Relaxed point defects in TiSi8N12 (P21/m)

Each is one defect in a periodic cell, named by the atoms that it adds and removes. Nearby atoms may have rearranged, and its site needn't be the most stable one. Unless it was free, the lattice is the bulk crystal's, which may come from another functional.

Ti in place of one N atom (N95Si64Ti9, charge +5), loosely relaxed in r2SCAN:
168
Lattice="3.8541 5.8617 -6.6071 3.8541 -5.8617 -6.6071 -15.6156 0 -13.1722" pbc="T T T"
N -9.113 0.736 -24.265
Si -7.455 0.734 -23.729
N -7.636 -2.198 -22.026
N -7.636 0.735 -22.025
N -4.88 0.733 -21.984
Ti -9.462 -2.204 -21.446
Ti -9.462 0.73 -21.444
Ti -9.463 3.664 -21.447
Si -6.286 -2.201 -20.955
Si -6.289 0.734 -20.953
N -6.275 -0.734 -20.014
N -6.275 2.203 -20.014
N -9.163 -2.198 -19.56
N -9.158 0.733 -19.557
N -9.163 3.663 -19.56
Si -1.474 -0.771 -18.659
Si -9.118 -3.663 -18.639
Si -9.112 -0.733 -18.634
Si -9.111 2.198 -18.634
Si -9.118 5.129 -18.639
Si -6.136 -3.661 -18.287
Si -6.132 -0.732 -18.289
Si -6.132 2.198 -18.289
N -5.291 -2.2 -17.824
N -5.295 0.733 -17.834
N -5.29 3.666 -17.825
N -12.967 -2.185 -17.661
N -2.887 -0.719 -17.684
N -12.967 0.736 -17.67
N -2.887 2.184 -17.684
N -12.967 3.656 -17.661
N -10.536 -3.661 -17.642
N -7.724 -3.664 -17.606
N -10.534 -0.73 -17.645
N -7.717 -0.736 -17.602
N -0.114 -0.726 -17.596
N -10.534 2.199 -17.645
N -7.717 2.2 -17.602
N -10.536 5.13 -17.642
Si -3.709 -2.2 -17.153
Si -3.719 0.733 -17.155
Si -11.307 -2.194 -17.123
Si -11.305 0.735 -17.127
Si -11.306 3.663 -17.123
Si -7.978 -3.653 -15.898
Si -7.935 -0.73 -15.885
Si -0.339 -0.738 -15.87
Si -7.935 2.196 -15.886
Si -0.34 2.203 -15.87
Si -7.978 5.119 -15.898
N -11.49 -2.193 -15.419
N -8.733 -2.187 -15.374
N -3.906 -2.227 -15.413
N -1.127 -2.232 -15.399
N -11.484 0.735 -15.421
N -8.714 0.734 -15.366
N -3.91 0.734 -15.432
N -1.133 0.732 -15.393
N -8.733 3.654 -15.374
N -3.906 3.695 -15.413
N 3.666 0.734 -15.347
N -6.383 -3.643 -15.168
N -6.331 -0.732 -15.192
N 1.256 -0.731 -15.2
N -6.331 2.199 -15.193
N -6.383 5.11 -15.168
Si -5.625 -5.128 -14.876
Si -5.523 -2.186 -14.754
Ti -13.313 0.73 -14.843
Si -5.517 0.733 -14.761
Si -5.523 3.653 -14.754
Si 2.06 0.733 -14.685
Si -2.528 -2.202 -14.39
Si -10.13 0.734 -14.351
Si -2.548 0.733 -14.386
Si -2.527 3.668 -14.391
Si -10.14 -2.193 -14.348
N -2.403 -3.72 -13.381
N -10.127 -0.728 -13.403
N -2.494 -0.742 -13.431
N 5.086 -0.741 -13.424
N -10.127 2.196 -13.403
N -2.493 2.209 -13.431
N -5.035 -5.129 -13.096
N -5.309 -2.198 -13.013
N 2.226 -2.189 -12.989
N -13.022 0.733 -12.955
N -5.345 0.732 -13.02
N 2.21 0.732 -12.979
N -5.31 3.662 -13.013
Si -5.328 -3.626 -12.051
Si -5.356 -0.723 -12.082
Si -5.356 2.187 -12.082
Si 2.258 -0.724 -12.029
Si 2.258 2.188 -12.029
Si -9.991 -0.735 -11.681
Si -2.368 -0.712 -11.709
Si -2.368 2.177 -11.709
Si -2.386 -3.61 -11.6
Si -2.386 5.075 -11.6
Ti 5.422 -0.732 -11.52
N -1.484 -5.129 -11.294
N 0.718 -3.7 -11.18
N -1.579 -2.169 -11.192
N -9.155 0.733 -11.198
N -1.568 0.733 -11.19
N -1.578 3.634 -11.191
N -3.968 -3.672 -10.989
N -11.578 -0.734 -10.998
N -6.723 -0.727 -11.009
N -3.965 -0.727 -11.033
N 0.814 -0.737 -11.047
N 3.577 -0.74 -10.961
N -6.722 2.192 -11.009
N -3.965 2.19 -11.033
N 0.814 2.203 -11.046
N 3.577 2.2 -10.962
Si -7.559 0.733 -10.557
Si -7.563 -2.196 -10.546
Si 0.012 -2.166 -10.522
Si 0.048 0.733 -10.537
Si 0.012 3.633 -10.521
Si 0.066 -5.128 -10.391
Si -4.19 -0.697 -9.338
Si 3.424 -0.736 -9.257
Si -4.19 2.163 -9.338
Si 3.425 2.198 -9.258
Si 3.413 -3.665 -9.244
N 2.595 -5.13 -8.759
N 5.071 -3.671 -8.775
N -4.98 -2.164 -8.791
N -0.195 -2.195 -8.809
N 5.081 -0.74 -8.765
N -7.828 0.734 -8.827
N -0.151 0.734 -8.81
N 5.081 2.2 -8.765
N -0.195 3.664 -8.809
N 2.615 -2.199 -8.746
N 2.647 0.732 -8.729
N 2.615 3.662 -8.746
N -2.598 -3.666 -8.593
N -2.681 -0.687 -8.444
N -2.681 2.152 -8.443
Si -1.701 0.733 -8.171
Si -1.774 -2.22 -8.095
Si -1.774 3.685 -8.094
Si 1.228 -5.128 -7.698
Si 1.209 -2.192 -7.738
Si 1.248 0.734 -7.735
Si 1.209 3.66 -7.738
Si -7.146 0.733 -7.31
N 1.231 -3.653 -6.818
N -6.256 -0.675 -6.774
N 1.197 -0.726 -6.819
N 1.198 2.194 -6.819
Ti -4.029 0.733 -6.486
N -1.628 -2.21 -6.382
N -1.792 0.731 -6.389
Si -1.574 -0.775 -5.425
Si -1.574 2.238 -5.424
Ti 1.568 -3.66 -4.914
Ti 1.564 -0.73 -4.91
Ti 1.564 2.202 -4.911
N -3.137 -0.696 -4.573
N -0.305 -0.722 -4.346
N -0.305 2.181 -4.346
Si -0.441 -0.734 -2.637
N 1.217 -0.73 -2.169

Ti in place of one N atom (N95Si64Ti9, charge -1), loosely relaxed in r2SCAN:
168
Lattice="3.8541 5.8617 -6.6071 3.8541 -5.8617 -6.6071 -15.6156 0 -13.1722" pbc="T T T"
Si -7.596 0.756 -23.812
N -7.608 -2.204 -22.089
N -7.574 0.729 -22.092
N -4.827 0.73 -22.008
Ti -9.438 0.788 -21.6
Ti -9.448 -2.127 -21.454
Si -6.268 -2.201 -21.007
Si -6.251 0.732 -21.007
N -6.241 -0.737 -20.053
N -6.208 2.189 -20.038
N -9.135 -2.188 -19.575
N -9.12 0.722 -19.632
N -1.523 0.73 -19.601
N -9.109 3.668 -19.639
Si -9.118 -3.664 -18.664
Si -9.1 -0.708 -18.673
Si -9.08 2.19 -18.719
Si -9.053 5.129 -18.715
Si -1.508 -0.735 -18.649
Si -6.113 -3.664 -18.314
Si -6.112 -0.736 -18.318
Si -6.1 2.193 -18.31
N -12.781 3.779 -17.941
N -5.287 -2.2 -17.845
N -5.282 0.725 -17.842
N -5.279 3.661 -17.837
N -10.523 5.136 -17.782
N -10.547 -3.654 -17.698
N -10.538 -0.718 -17.704
N -10.483 2.182 -17.692
N -7.695 2.2 -17.651
N -7.708 -3.672 -17.638
N -7.701 -0.731 -17.634
N -2.906 -0.736 -17.621
N -0.137 -0.733 -17.598
N -13.006 0.796 -17.602
N -2.905 2.195 -17.62
N -12.96 -2.201 -17.481
Si -11.315 0.744 -17.172
Si -11.247 3.649 -17.177
Si -11.283 -2.188 -17.127
Si -3.712 -2.199 -17.121
Si -3.709 0.729 -17.119
Si -7.898 -3.667 -15.916
Si -7.893 -0.733 -15.915
Si -0.343 -0.731 -15.875
Si -7.908 2.198 -15.932
Si -0.342 2.2 -15.876
Si -7.903 5.131 -15.919
N -11.424 0.723 -15.46
N -11.386 -2.2 -15.424
N -8.663 -2.198 -15.39
N -3.915 -2.198 -15.398
N -1.147 -2.197 -15.374
N -8.678 0.732 -15.401
N -3.916 0.736 -15.397
N -1.148 0.735 -15.375
N -8.705 3.666 -15.424
N -3.916 3.664 -15.396
N 3.652 0.728 -15.348
N -6.317 -3.666 -15.198
N -6.316 -0.732 -15.194
N 1.23 -0.73 -15.155
N -6.329 2.201 -15.199
N -6.324 5.125 -15.196
Ti -13.267 -2.147 -14.98
Ti -13.27 0.8 -14.952
Si -5.513 -5.132 -14.729
Si -5.511 -2.199 -14.728
Si -5.514 0.736 -14.729
Si 2.053 0.737 -14.68
Si -5.514 3.662 -14.73
Si -10.07 -2.201 -14.364
Si -10.093 0.729 -14.387
Si -2.544 -2.197 -14.346
Si -2.545 0.735 -14.345
Si -2.544 3.665 -14.345
N -2.532 -3.663 -13.395
N -10.064 -0.728 -13.424
N -2.533 -0.731 -13.395
N -10.092 2.198 -13.441
N -2.532 2.201 -13.394
N 5.122 -0.717 -13.342
N -5.376 -2.2 -12.993
N 2.163 -2.202 -12.954
N -13.001 0.747 -13.019
N -5.376 0.733 -12.993
N 2.161 0.738 -12.953
N -5.377 3.662 -12.994
Si -5.362 -3.666 -12.042
Si -5.361 -0.733 -12.042
Si 2.175 -0.733 -12
Si -5.362 2.198 -12.042
Si 2.202 2.199 -11.99
Si -2.394 -3.664 -11.658
Si -9.948 -0.731 -11.696
Si -2.393 -0.732 -11.658
Si -2.395 2.201 -11.658
Si -2.393 5.131 -11.657
Ti 5.384 2.112 -11.433
N -1.58 -5.128 -11.191
N -1.59 -2.201 -11.19
N -9.136 0.738 -11.23
N -1.592 0.738 -11.189
N -1.583 3.667 -11.193
Ti 5.411 -0.469 -11.096
N -3.992 -3.667 -10.991
N 0.783 -3.661 -10.967
N -11.546 -0.727 -11.033
N -6.76 -0.733 -11.014
N -3.992 -0.733 -10.99
N 0.745 -0.729 -10.996
N -6.76 2.198 -11.014
N -3.993 2.201 -10.991
N 0.777 2.202 -10.973
N 3.459 -0.737 -10.928
N 3.516 2.223 -10.906
Si -0.003 -5.126 -10.461
Si -7.559 -2.2 -10.51
Si -0.011 -2.194 -10.463
Si -7.561 0.734 -10.51
Si -0.012 0.736 -10.465
Si -0.005 3.667 -10.467
Si -4.196 -0.731 -9.268
Si -4.197 2.199 -9.269
Si 3.404 -3.632 -9.216
Si 3.349 -0.716 -9.249
Si 3.395 2.219 -9.208
N 5.074 -0.706 -8.89
N 5.099 -3.576 -8.805
N -5.002 -2.197 -8.769
N -7.769 0.731 -8.789
N -5.002 0.734 -8.769
N -0.208 -2.186 -8.744
N -0.207 0.738 -8.742
N 5.059 2.272 -8.725
N -0.211 3.678 -8.746
N 2.681 -5.121 -8.571
N -2.621 -3.659 -8.552
N 2.626 -2.186 -8.646
N 2.627 0.759 -8.643
N -2.623 2.198 -8.551
N 2.651 3.704 -8.596
N -2.625 -0.73 -8.545
Si -1.799 -2.195 -8.071
Si -1.801 0.734 -8.07
Si -1.808 3.664 -8.073
Si 1.162 -5.107 -7.654
Si 1.178 -2.198 -7.679
Si -6.398 0.734 -7.738
Si 1.18 0.744 -7.686
Si 1.154 3.694 -7.675
N 1.184 -3.646 -6.769
N -6.385 -0.731 -6.787
N 1.224 -0.723 -6.768
N 1.181 2.214 -6.772
N -1.688 -2.195 -6.34
N -1.683 0.735 -6.34
Ti 3.301 5.207 -6.168
Si -1.653 -0.731 -5.39
Si -1.651 2.2 -5.381
Ti 1.55 -0.765 -4.868
Ti 1.543 2.339 -4.893
N -3.063 -0.729 -4.358
N -0.324 -0.726 -4.318
N -0.325 2.178 -4.306
Si -0.453 -0.711 -2.636
N 1.203 -0.665 -2.109

Ti in place of one N atom (N95Si64Ti9, charge +2, atomic moments summing to 2.5 μB), loosely relaxed in r2SCAN:
168
Lattice="3.8541 5.8617 -6.6071 3.8541 -5.8617 -6.6071 -15.6156 0 -13.1722" pbc="T T T"
Si -7.63 0.733 -23.76
N -7.649 0.737 -22.054
N -7.621 -2.188 -22.05
N -4.885 0.734 -22.013
Ti -9.457 -2.199 -21.462
Ti -9.46 3.66 -21.458
Ti -9.463 0.729 -21.435
Si -6.261 -2.197 -20.968
Si -6.273 0.735 -20.972
Ti -11.354 -5.112 -20.03
N -6.283 -0.729 -20.03
N -6.284 2.2 -20.03
N -9.141 -2.185 -19.589
N -9.162 0.732 -19.559
N -1.526 0.733 -19.592
N -9.14 3.649 -19.587
Si -9.088 -3.666 -18.679
Si -9.09 5.133 -18.679
Si -9.096 -0.735 -18.635
Si -1.508 -0.731 -18.642
Si -9.096 2.2 -18.635
Si -6.116 -3.659 -18.278
Si -6.116 -0.729 -18.288
Si -6.116 2.198 -18.288
N -10.65 -3.698 -17.822
N -5.304 -2.194 -17.824
N -5.298 0.734 -17.835
N -5.304 3.663 -17.824
N -10.65 5.164 -17.821
N -10.578 -0.747 -17.717
N -10.577 2.212 -17.717
N -7.739 -3.675 -17.621
N -13.029 -2.222 -17.561
N -7.72 -0.735 -17.608
N -2.914 -0.732 -17.618
N -0.131 -0.73 -17.592
N -7.719 2.201 -17.608
N -2.914 2.2 -17.618
N -13.028 3.68 -17.558
N -13.031 0.731 -17.382
Si -11.35 -2.205 -17.156
Si -11.348 3.671 -17.155
Si -3.71 -2.197 -17.11
Si -11.269 0.734 -17.135
Si -3.709 0.734 -17.111
Si -7.917 -3.664 -15.883
Si -7.89 -0.735 -15.879
Si -0.351 -0.734 -15.875
Si -7.89 2.204 -15.879
Si -0.351 2.199 -15.875
Si -7.917 5.133 -15.884
N -11.479 -2.199 -15.442
N -8.725 -2.196 -15.401
N -3.92 -2.203 -15.392
N -1.142 -2.199 -15.366
N -11.351 0.738 -15.437
N -8.665 0.735 -15.368
N -3.92 0.735 -15.393
N -1.141 0.733 -15.365
N 3.659 0.733 -15.365
N -8.723 3.665 -15.401
N -3.921 3.672 -15.392
N -6.343 -3.663 -15.185
N -6.323 -0.737 -15.178
N 1.239 -0.736 -15.153
Ti -13.213 0.729 -15.175
N -6.322 2.205 -15.178
N -6.343 5.131 -15.185
N -14.519 -0.695 -15.045
Si -5.516 -5.128 -14.715
Si -5.508 -2.201 -14.712
Si -5.507 0.734 -14.71
Si 2.045 0.732 -14.705
Si -5.508 3.67 -14.712
Si -10.117 -2.193 -14.361
Si -2.546 -2.199 -14.341
Si -10.045 0.736 -14.335
Si -2.546 0.734 -14.341
Si -2.546 3.666 -14.342
N -2.529 -3.663 -13.391
N -10.118 -0.733 -13.409
N -2.53 -0.733 -13.392
N 5.16 -0.727 -13.374
N -10.116 2.204 -13.408
N -2.53 2.201 -13.392
N -13.067 0.733 -13.051
N -5.375 -2.2 -12.983
N 2.219 -2.203 -12.958
N -5.373 0.733 -12.981
N 2.21 0.731 -12.968
N -5.375 3.666 -12.983
Si -5.362 -3.664 -12.034
Si -5.362 -0.733 -12.034
Si 2.179 -0.735 -12.029
Si -5.362 2.2 -12.034
Si 2.18 2.197 -12.028
Si -2.395 -3.664 -11.662
Si -9.971 -0.734 -11.671
Si -2.397 -0.736 -11.663
Si -2.397 2.201 -11.663
Si -2.395 5.129 -11.662
Ti 5.359 -0.645 -11.453
Ti 5.36 2.098 -11.451
N -1.565 -5.129 -11.196
N -1.569 -2.202 -11.19
N -9.162 0.734 -11.215
N -1.58 0.733 -11.196
N -1.568 3.667 -11.19
N -3.985 -3.667 -10.984
N 0.831 -3.667 -10.963
N -11.594 -0.72 -11.014
N -6.771 -0.731 -11.015
N -3.986 -0.737 -10.983
N 0.797 -0.734 -10.986
N 3.541 -0.738 -10.962
N -6.771 2.199 -11.015
N -3.986 2.201 -10.983
N 0.798 2.197 -10.985
N 3.541 2.196 -10.961
Si 0.004 -5.13 -10.492
Si -7.564 -2.196 -10.503
Si 0.002 -2.201 -10.48
Si -7.565 0.734 -10.503
Si -0.011 0.732 -10.494
Si 0.002 3.665 -10.481
Si -4.201 -0.732 -9.265
Si 3.393 -0.729 -9.258
Si -4.201 2.197 -9.266
Si 3.393 2.19 -9.257
Si 3.379 -3.636 -9.246
N -4.997 -2.197 -8.759
N 5.092 -0.725 -8.836
N -7.78 0.735 -8.785
N -4.998 0.733 -8.76
N -0.191 0.733 -8.763
N 5.09 2.184 -8.832
N -0.185 -2.209 -8.745
N 2.62 -2.184 -8.714
N 2.645 0.73 -8.701
N 2.62 3.645 -8.713
N -0.185 3.674 -8.746
N 2.657 -5.131 -8.631
N -2.615 -3.661 -8.545
N 4.952 -3.703 -8.489
N -2.612 -0.732 -8.542
N -2.612 2.195 -8.542
Si -1.798 -2.197 -8.09
Si -1.795 0.732 -8.087
Si -1.798 3.661 -8.091
Si 1.148 -5.131 -7.705
Si 1.198 -2.2 -7.721
Si -6.402 0.734 -7.735
Si 1.192 0.731 -7.747
Si 1.197 3.663 -7.721
N 1.311 -3.673 -6.767
N -6.384 -0.731 -6.785
N 1.272 -0.726 -6.801
N 1.272 2.189 -6.802
N -1.633 -2.197 -6.35
N -1.618 0.73 -6.344
Si -1.635 -0.736 -5.406
Si -1.637 2.197 -5.407
Ti 1.548 -0.759 -4.926
Ti 1.546 2.22 -4.927
N -3.022 -0.732 -4.356
N -0.261 -0.734 -4.322
N -0.263 2.194 -4.325
Si -0.473 -0.764 -2.635

Ti in place of one N atom (N95Si64Ti9, charge +4, atomic moments summing to 0.9 μB), loosely relaxed in r2SCAN:
168
Lattice="3.8541 5.8617 -6.6071 3.8541 -5.8617 -6.6071 -15.6156 0 -13.1722" pbc="T T T"
N -9.106 0.736 -24.274
Si -7.45 0.734 -23.725
N -7.637 -2.198 -22.025
N -7.638 0.735 -22.025
N -4.881 0.734 -21.986
Ti -9.455 -2.204 -21.444
Ti -9.456 0.729 -21.443
Ti -9.455 3.662 -21.444
Si -6.288 -2.2 -20.957
Si -6.292 0.734 -20.955
N -6.272 -0.734 -20.016
N -6.272 2.203 -20.016
N -9.165 -2.198 -19.561
N -9.161 0.732 -19.559
N -9.165 3.662 -19.561
Si -1.476 -0.773 -18.663
Si -9.12 -3.663 -18.64
Si -9.113 -0.732 -18.635
Si -9.113 2.197 -18.635
Si -9.12 5.128 -18.64
Si -6.138 -3.661 -18.291
Si -6.135 -0.732 -18.292
Si -6.135 2.198 -18.292
N -5.292 -2.2 -17.827
N -5.297 0.733 -17.837
N -5.292 3.667 -17.827
N -12.96 -2.184 -17.668
N -2.891 -0.719 -17.69
N -12.96 0.736 -17.678
N -2.891 2.185 -17.689
N -12.96 3.656 -17.667
N -10.535 -3.661 -17.642
N -7.724 -3.664 -17.609
N -10.533 -0.731 -17.645
N -7.719 -0.736 -17.606
N -0.121 -0.728 -17.597
N -10.533 2.199 -17.646
N -7.718 2.201 -17.606
N -10.535 5.13 -17.642
Si -3.71 -2.201 -17.159
Si -3.722 0.733 -17.16
Si -11.301 -2.194 -17.119
Si -11.299 0.735 -17.123
Si -11.301 3.663 -17.119
Si -7.982 -3.652 -15.904
Si -7.939 -0.729 -15.892
Si -0.344 -0.749 -15.87
Si -7.939 2.197 -15.892
Si -0.344 2.214 -15.87
Si -7.982 5.119 -15.903
N -1.126 -2.251 -15.404
N -11.492 -2.194 -15.418
N -8.734 -2.187 -15.376
N -3.908 -2.228 -15.419
N -11.486 0.735 -15.421
N -8.714 0.734 -15.367
N -3.91 0.734 -15.437
N -1.133 0.733 -15.398
N -8.734 3.654 -15.376
N -3.908 3.696 -15.419
N 3.665 0.734 -15.322
N -6.385 -3.644 -15.174
N -6.333 -0.733 -15.201
N 1.251 -0.733 -15.195
N -6.333 2.2 -15.201
N -6.385 5.111 -15.174
Si -5.626 -5.128 -14.88
Si -5.524 -2.187 -14.761
Ti -13.304 0.729 -14.839
Si -5.52 0.734 -14.769
Si -5.525 3.654 -14.761
Si 2.051 0.733 -14.679
Si -10.142 -2.193 -14.35
Si -2.527 -2.211 -14.395
Si -10.132 0.734 -14.354
Si -2.546 0.734 -14.391
Si -2.526 3.677 -14.395
N -2.427 -3.718 -13.376
N -10.125 -0.728 -13.406
N -2.489 -0.745 -13.441
N 5.088 -0.743 -13.413
N -10.125 2.197 -13.405
N -2.488 2.212 -13.441
N -5.044 -5.129 -13.098
N -5.317 -2.198 -13.021
N 2.219 -2.194 -12.986
N -13.022 0.733 -12.955
N -5.349 0.733 -13.03
N 2.198 0.732 -12.972
N -5.318 3.662 -13.021
Si -5.33 -3.624 -12.056
Si -5.351 -0.722 -12.089
Si -5.351 2.187 -12.089
Si 2.254 -0.727 -12.026
Si 2.254 2.19 -12.026
Si -9.993 -0.735 -11.684
Si -2.369 -0.714 -11.716
Si -2.369 2.179 -11.716
Si -2.392 -3.611 -11.599
Si -2.392 5.076 -11.599
Ti 5.424 -0.732 -11.505
N -1.488 -5.129 -11.271
N 0.723 -3.709 -11.163
N -1.574 -2.172 -11.198
N -9.155 0.733 -11.201
N -1.562 0.733 -11.203
N -1.574 3.637 -11.197
N -3.974 -3.67 -10.989
N -11.578 -0.733 -11.002
N -6.723 -0.726 -11.019
N -3.963 -0.73 -11.05
N 0.814 -0.741 -11.038
N 3.572 -0.741 -10.958
N -6.723 2.192 -11.018
N -3.962 2.193 -11.05
N 0.814 2.206 -11.038
N 3.572 2.202 -10.959
Si -7.564 -2.194 -10.551
Si -7.558 0.733 -10.562
Si 0.011 -2.171 -10.516
Si 0.045 0.733 -10.533
Si 0.011 3.637 -10.515
Si 0.068 -5.129 -10.361
Si -4.192 -0.654 -9.349
Si 3.428 -0.736 -9.253
Si -4.192 2.12 -9.348
Si 3.428 2.199 -9.253
Si 3.419 -3.665 -9.236
N 5.077 -3.672 -8.778
N -0.192 -2.201 -8.803
N -4.98 -2.145 -8.796
N 5.088 -0.741 -8.779
N -7.83 0.734 -8.832
N -0.15 0.734 -8.806
N 5.088 2.2 -8.779
N -0.193 3.67 -8.802
N 2.597 -5.13 -8.748
N 2.619 -2.199 -8.736
N 2.65 0.732 -8.722
N 2.619 3.662 -8.736
N -2.603 -3.663 -8.589
N -2.667 -0.69 -8.466
N -2.668 2.155 -8.466
Si -1.707 0.733 -8.173
Si -1.779 -2.212 -8.099
Si -1.779 3.677 -8.099
Si 1.233 -5.128 -7.681
Si 1.21 -2.193 -7.731
Si 1.246 0.734 -7.731
Si 1.21 3.661 -7.731
Si -7.151 0.733 -7.311
N 1.234 -3.65 -6.806
N -6.281 -0.677 -6.768
N 1.197 -0.726 -6.814
N 1.198 2.194 -6.814
N -1.635 -2.205 -6.38
Ti -4.001 0.725 -6.401
N -1.783 0.731 -6.384
Si -1.568 -0.773 -5.417
Si -1.569 2.236 -5.417
Ti 1.57 -3.659 -4.899
Ti 1.569 -0.73 -4.904
Ti 1.569 2.202 -4.904
N -3.13 -0.688 -4.555
N -0.301 -0.722 -4.338
N -0.302 2.182 -4.339
Si -0.435 -0.734 -2.628
N 1.223 -0.73 -2.171

Si in place of one N atom (N95Si65Ti8, charge +1), loosely relaxed in r2SCAN:
168
Lattice="3.8541 5.8617 -6.6071 3.8541 -5.8617 -6.6071 -15.6156 0 -13.1722" pbc="T T T"
N -9.137 0.732 -24.246
Si -7.488 0.731 -23.726
N -7.686 -2.177 -22.044
N -7.657 0.734 -22.023
N -4.941 0.735 -22.012
Ti -9.477 3.658 -21.455
Ti -9.496 -2.199 -21.438
Ti -9.479 0.727 -21.44
Si -6.346 -2.2 -20.982
Si -6.324 0.733 -20.955
N -6.286 -0.739 -20.018
N -6.28 2.2 -20.012
N -9.175 3.654 -19.559
N -9.171 -2.197 -19.549
N -9.158 0.727 -19.546
N -1.705 0.732 -19.427
Si -9.159 5.127 -18.656
Si -9.15 -3.671 -18.647
Si -9.122 -0.736 -18.622
Si -1.521 -0.748 -18.553
Si -9.132 2.194 -18.63
Si -6.191 -3.65 -18.331
Si -6.139 -0.739 -18.287
Si -6.149 2.192 -18.283
N -5.328 -2.217 -17.822
N -5.301 0.73 -17.831
N -5.347 3.679 -17.805
N -10.565 -3.67 -17.656
N -12.987 -2.193 -17.658
N -10.553 -0.736 -17.652
N -10.56 2.196 -17.656
N -10.565 5.128 -17.651
N -7.755 -3.669 -17.612
N -7.722 -0.734 -17.59
N -0.12 -0.738 -17.556
N -12.99 0.729 -17.64
N -7.731 2.188 -17.596
N -7.768 5.125 -17.612
N -2.932 -0.772 -17.547
N -2.93 2.237 -17.546
Si -3.74 -2.252 -17.13
Si -11.338 -2.201 -17.136
Si -11.334 0.729 -17.137
Si -3.728 0.73 -17.116
Si -11.347 3.66 -17.136
Si -7.997 -3.663 -15.904
Si -7.921 -0.744 -15.868
Si -7.948 2.194 -15.881
Si -8.057 5.104 -15.912
Si -0.321 -0.738 -15.832
Si -0.315 2.19 -15.847
N -3.92 -2.375 -15.4
N -11.509 -2.221 -15.436
N -8.756 -2.189 -15.389
N -1.12 -2.216 -15.367
N -11.48 0.729 -15.437
N -3.924 0.776 -15.397
N -8.816 3.624 -15.424
N -3.93 4.08 -15.387
N -8.693 0.723 -15.333
N -1.129 0.731 -15.346
N -6.314 -0.759 -15.168
N 1.273 -0.735 -15.164
N -6.329 2.215 -15.172
N -6.457 -3.667 -15.106
N -6.582 5.077 -15.033
Ti -13.316 0.73 -14.87
Si -5.521 -2.255 -14.714
Si -5.515 0.729 -14.725
Si 2.1 0.73 -14.707
Si -5.615 3.705 -14.663
Si -5.85 -5.163 -14.511
Si -10.17 -2.208 -14.375
Si -10.149 0.728 -14.364
Si -2.524 -2.245 -14.345
Si -2.543 0.73 -14.35
Si -2.449 3.703 -14.29
N -10.178 -0.754 -13.437
N -2.549 -0.754 -13.423
N 5.131 -0.732 -13.435
N -10.187 2.211 -13.44
N -2.54 2.214 -13.412
N -2.411 -3.664 -13.335
N -5.28 -2.254 -13
N 2.231 -2.201 -12.984
N -13.038 0.73 -12.967
N -5.302 0.735 -13.01
N 2.229 0.728 -12.981
N -5.313 3.688 -12.968
Si -5.276 -0.76 -12.11
Si -5.303 2.195 -12.058
Si -5.367 -3.65 -11.966
Si 2.237 -0.738 -12.04
Si 2.241 2.194 -12.039
Si -10.059 -0.739 -11.722
Si -2.358 -0.743 -11.683
Si -2.363 2.193 -11.657
Si -2.366 -3.663 -11.599
Ti 5.406 -0.733 -11.545
Si -2.349 5.104 -11.542
N -9.216 0.736 -11.404
N -6.782 -0.782 -11.286
N -1.559 -2.191 -11.175
N -1.545 0.724 -11.248
N -6.779 2.197 -11.152
N -1.569 -5.128 -11.121
N -1.562 3.623 -11.114
N -3.976 -3.671 -10.959
N 0.816 -3.67 -11.029
N -3.957 -0.739 -11.006
N 0.821 -0.74 -11.028
N 3.578 -0.738 -10.974
N -3.96 2.191 -10.988
N 0.826 2.192 -11.024
N 3.584 2.196 -10.973
Si -7.591 0.7 -10.876
Si -7.591 -2.146 -10.6
Si 0.045 -5.131 -10.486
Si 0.041 -2.201 -10.503
Si 0.037 0.726 -10.521
Si 0.051 3.65 -10.486
Si 3.413 -3.669 -9.279
Si -4.106 -0.742 -9.284
Si 3.412 -0.736 -9.275
Si -4.11 2.213 -9.263
Si 3.417 2.194 -9.273
N -0.162 -5.131 -8.772
N 5.067 -3.671 -8.757
N -4.979 -2.184 -8.784
N -0.153 -2.217 -8.787
Si -7.785 0.16 -8.775
N -0.163 0.73 -8.803
N -0.142 3.679 -8.773
N 2.642 -5.133 -8.749
N 2.647 -2.203 -8.746
N 5.062 -0.733 -8.747
N -4.794 0.735 -8.702
N 2.643 0.73 -8.75
N 5.068 2.192 -8.744
N 2.653 3.661 -8.742
N -2.588 -3.667 -8.553
N -2.54 -0.754 -8.586
N -2.537 2.214 -8.579
Si -1.736 -2.211 -8.106
Si -1.746 0.73 -8.113
Si -1.73 3.669 -8.104
Si 1.232 -2.204 -7.755
Si 1.223 0.73 -7.767
Si 1.231 -5.131 -7.748
Si 1.242 3.664 -7.746
Si -6.064 0.699 -7.553
N 1.273 -3.665 -6.831
N 1.262 -0.733 -6.843
N 1.266 2.191 -6.839
N -6.145 -0.785 -6.654
N -1.623 -2.204 -6.378
N -1.634 0.726 -6.385
Si -1.626 -0.738 -5.437
Si -1.624 2.192 -5.439
Ti 1.556 -3.664 -4.941
Ti 1.547 -0.733 -4.95
Ti 1.547 2.193 -4.947
N 2.626 3.657 -4.503
N -3.043 -0.739 -4.42
N -0.28 -0.735 -4.371
N -0.281 2.189 -4.372
Si -0.437 -0.734 -2.669
N 1.218 -0.734 -2.148
